Relaxed structures: Fm-3m Ag(100) on I-4 ZnAl2Te4(100)

17 cells of Ag(100) on 2 of ZnAl2Te4(100), with [053] along [001]; the film is strained by +0.9% and −0.6% in the plane and −0.3% along its normal. The learned potential PET-MAD placed the film on the substrate, for up to three pairs of terminations. DFT then relaxed up to 6 Å on each side of the interface, with the rest of the substrate held and the rest of the film rigid, and the same atoms of each slab alone.

The interface (Ag102Al24Te48Zn12), relaxed in r2SCAN+rVV10:
186
Lattice="0 11.8358 0 -12.012 0 0 0 0 43.2" pbc="T T F"
Te -7.456 7.337 6.526
Te -1.45 7.337 6.526
Te -10.567 10.41 6.609
Te -4.561 10.41 6.609
Al -6.044 8.815 8.031
Al -0.038 8.815 8.031
Zn -8.61 6.426 8.554
Zn -2.604 6.426 8.554
Al -9.418 11.357 8.623
Al -3.412 11.357 8.623
Te -10.584 1.603 9.631
Te -4.578 1.603 9.631
Te -7.423 4.353 9.661
Te -1.417 4.353 9.661
Te -10.53 7.556 9.862
Te -4.524 7.556 9.862
Te -7.498 10.209 9.852
Te -1.492 10.209 9.852
Zn -6.01 0.029 11.27
Zn -0.004 0.029 11.27
Al -8.997 2.972 11.262
Al -2.991 2.972 11.262
Al -12.007 5.905 11.257
Al -6.001 5.905 11.257
Te -7.575 7.488 12.671
Te -1.569 7.488 12.671
Te -10.422 10.266 12.691
Te -4.416 10.266 12.691
Te -7.44 1.57 12.847
Te -1.434 1.57 12.847
Te -10.599 4.348 12.827
Te -4.593 4.348 12.827
Al -9.009 0 14.261
Al -3.003 0 14.261
Zn -9.009 5.918 14.261
Zn -3.003 5.918 14.261
Al -6.006 8.877 14.261
Al 0 8.877 14.261
Te -10.578 1.57 15.674
Te -4.572 1.57 15.674
Te -7.419 4.348 15.694
Te -1.413 4.348 15.694
Te -7.596 10.266 15.83
Te -1.59 10.266 15.83
Te -10.443 7.488 15.85
Te -4.437 7.488 15.85
Zn -6.006 0 17.264
Zn 0 0 17.264
Al -9.009 2.959 17.264
Al -3.003 2.959 17.264
Al -6.006 5.918 17.264
Al 0 5.918 17.264
Te -7.575 7.488 18.677
Te -1.569 7.488 18.677
Te -10.422 10.266 18.697
Te -4.416 10.266 18.697
Te -10.599 4.348 18.833
Te -4.593 4.348 18.833
Te -7.44 1.57 18.853
Te -1.434 1.57 18.853
Al -8.937 11.746 20.211
Al -2.936 11.751 20.203
Zn -3.101 5.995 20.344
Al -11.981 8.833 20.271
Al -5.939 8.779 20.273
Zn -9.108 6 20.357
Te -10.414 1.67 21.421
Te -4.437 1.621 21.452
Te -1.334 4.605 21.715
Te -7.304 4.692 21.752
Te -7.62 10.101 21.827
Te -1.606 10.185 21.872
Te -4.484 7.538 22.042
Te -10.551 7.555 22.01
Zn -6.116 0.159 22.639
Zn -0.133 0.297 22.634
Al -2.875 3.028 23.045
Al -8.84 3.066 23.04
Al -0.403 6.307 23.678
Al -6.354 6.347 23.802
Te -7.545 1.273 24.428
Te -10.481 4.519 24.436
Te -4.657 4.212 24.511
Te -1.369 1.482 24.554
Ag -7.112 7.597 26.077
Ag -0.786 6.328 26.275
Ag -9.919 6.878 26.404
Ag -4.388 8.359 26.428
Ag -1.592 8.978 26.43
Ag -0.16 3.396 26.521
Ag -3.511 5.656 26.53
Ag -10.794 9.594 26.487
Ag -8.009 10.301 26.451
Ag -5.23 11.058 26.501
Ag -2.473 11.66 26.515
Ag -11.508 0.493 26.614
Ag -5.835 2.068 26.555
Ag -6.589 4.894 26.581
Ag -3.038 2.769 26.654
Ag -8.812 1.238 26.808
Ag -9.265 4.043 26.796
Ag -1.866 4.504 28.544
Ag -5.415 6.59 28.519
Ag -2.595 7.273 28.534
Ag -11.803 7.897 28.507
Ag -8.982 8.565 28.452
Ag -6.241 9.273 28.46
Ag -3.41 10.003 28.526
Ag -0.608 10.651 28.545
Ag -6.901 0.221 28.601
Ag -4.123 0.968 28.562
Ag -1.283 1.659 28.591
Ag -4.764 3.802 28.603
Ag -11.141 5.18 28.556
Ag -8.233 5.891 28.597
Ag -9.786 11.296 28.622
Ag -10.511 2.33 28.668
Ag -7.538 3.05 28.659
Ag -11.533 0.574 30.642
Ag -8.675 1.284 30.63
Ag -3.011 2.716 30.623
Ag -9.363 4.106 30.623
Ag -3.68 5.513 30.611
Ag -0.868 6.209 30.633
Ag -10.048 6.884 30.607
Ag -7.223 7.594 30.615
Ag -4.421 8.286 30.606
Ag -1.602 8.964 30.619
Ag -10.798 9.62 30.625
Ag -7.971 10.324 30.608
Ag -5.146 11.027 30.619
Ag -2.34 11.743 30.606
Ag -5.828 1.993 30.651
Ag -0.19 3.41 30.651
Ag -6.508 4.816 30.65
Ag -6.896 0.262 32.676
Ag -4.069 0.959 32.676
Ag -1.243 1.655 32.676
Ag -10.429 2.351 32.676
Ag -7.603 3.047 32.676
Ag -4.776 3.743 32.676
Ag -1.95 4.44 32.676
Ag -11.135 5.136 32.676
Ag -8.309 5.832 32.676
Ag -5.483 6.528 32.676
Ag -2.656 7.224 32.676
Ag -11.842 7.921 32.676
Ag -9.016 8.617 32.676
Ag -6.189 9.313 32.676
Ag -3.363 10.009 32.676
Ag -0.537 10.706 32.676
Ag -9.722 11.402 32.676
Ag -11.491 0.609 34.718
Ag -8.665 1.305 34.718
Ag -5.839 2.002 34.718
Ag -3.012 2.698 34.718
Ag -0.186 3.394 34.718
Ag -9.371 4.09 34.718
Ag -6.545 4.786 34.718
Ag -3.719 5.483 34.718
Ag -0.892 6.179 34.718
Ag -10.078 6.875 34.718
Ag -7.252 7.571 34.718
Ag -4.425 8.268 34.718
Ag -1.599 8.964 34.718
Ag -10.785 9.66 34.718
Ag -7.958 10.356 34.718
Ag -5.132 11.052 34.718
Ag -2.306 11.749 34.718
Ag -6.9 0.263 36.721
Ag -4.074 0.959 36.721
Ag -1.247 1.655 36.721
Ag -10.433 2.351 36.721
Ag -7.606 3.047 36.721
Ag -4.78 3.744 36.721
Ag -1.954 4.44 36.721
Ag -11.139 5.136 36.721
Ag -8.313 5.832 36.721
Ag -5.487 6.529 36.721
Ag -2.66 7.225 36.721
Ag -11.846 7.921 36.721
Ag -9.02 8.617 36.721
Ag -6.193 9.313 36.721
Ag -3.367 10.01 36.721
Ag -0.541 10.706 36.721
Ag -9.726 11.402 36.721

The strained slab of Fm-3m Ag(100) alone (Ag102), relaxed in r2SCAN+rVV10:
102
Lattice="0 11.8358 0 -12.012 0 0 0 0 24" pbc="T T F"
Ag -11.487 0.609 6.896
Ag -8.661 1.305 6.896
Ag -5.834 2.001 6.896
Ag -3.008 2.698 6.896
Ag -0.182 3.394 6.896
Ag -9.367 4.09 6.896
Ag -6.541 4.786 6.896
Ag -3.715 5.482 6.896
Ag -0.888 6.179 6.896
Ag -10.074 6.875 6.896
Ag -7.248 7.571 6.896
Ag -4.421 8.267 6.896
Ag -1.595 8.964 6.896
Ag -10.78 9.66 6.896
Ag -7.954 10.356 6.896
Ag -5.128 11.052 6.896
Ag -2.301 11.748 6.896
Ag -6.893 0.26 8.909
Ag -4.067 0.956 8.909
Ag -1.241 1.653 8.909
Ag -10.426 2.349 8.909
Ag -7.6 3.045 8.909
Ag -4.774 3.741 8.909
Ag -1.947 4.438 8.909
Ag -11.133 5.134 8.909
Ag -8.307 5.83 8.909
Ag -5.48 6.526 8.909
Ag -2.654 7.222 8.909
Ag -11.84 7.919 8.909
Ag -9.013 8.615 8.909
Ag -6.187 9.311 8.909
Ag -3.361 10.007 8.909
Ag -0.534 10.704 8.909
Ag -9.72 11.4 8.909
Ag -11.486 0.608 10.965
Ag -8.659 1.304 10.965
Ag -5.833 2.001 10.965
Ag -3.007 2.697 10.965
Ag -0.18 3.393 10.965
Ag -9.366 4.089 10.965
Ag -6.54 4.785 10.965
Ag -3.713 5.482 10.965
Ag -0.887 6.178 10.965
Ag -10.073 6.874 10.965
Ag -7.246 7.57 10.965
Ag -4.42 8.267 10.965
Ag -1.594 8.963 10.965
Ag -10.779 9.659 10.965
Ag -7.953 10.355 10.965
Ag -5.127 11.051 10.965
Ag -2.3 11.748 10.965
Ag -6.893 0.26 13.016
Ag -4.066 0.956 13.016
Ag -1.24 1.652 13.016
Ag -10.425 2.349 13.016
Ag -7.599 3.045 13.016
Ag -4.773 3.741 13.016
Ag -1.947 4.437 13.016
Ag -11.132 5.133 13.016
Ag -8.306 5.83 13.016
Ag -5.479 6.526 13.016
Ag -2.653 7.222 13.016
Ag -11.839 7.918 13.016
Ag -9.012 8.614 13.016
Ag -6.186 9.311 13.016
Ag -3.36 10.007 13.016
Ag -0.533 10.703 13.016
Ag -9.719 11.399 13.016
Ag -11.488 0.607 15.058
Ag -8.662 1.303 15.058
Ag -5.835 1.999 15.058
Ag -3.009 2.695 15.058
Ag -0.183 3.391 15.058
Ag -9.368 4.088 15.058
Ag -6.542 4.784 15.058
Ag -3.716 5.48 15.058
Ag -0.889 6.176 15.058
Ag -10.075 6.872 15.058
Ag -7.248 7.569 15.058
Ag -4.422 8.265 15.058
Ag -1.596 8.961 15.058
Ag -10.781 9.657 15.058
Ag -7.955 10.354 15.058
Ag -5.129 11.05 15.058
Ag -2.302 11.746 15.058
Ag -6.896 0.26 17.06
Ag -4.07 0.956 17.06
Ag -1.244 1.653 17.06
Ag -10.43 2.349 17.06
Ag -7.603 3.045 17.06
Ag -4.777 3.741 17.06
Ag -1.95 4.437 17.06
Ag -11.136 5.134 17.06
Ag -8.31 5.83 17.06
Ag -5.483 6.526 17.06
Ag -2.657 7.222 17.06
Ag -11.843 7.919 17.06
Ag -9.016 8.615 17.06
Ag -6.19 9.311 17.06
Ag -3.364 10.007 17.06
Ag -0.537 10.703 17.06
Ag -9.723 11.4 17.06
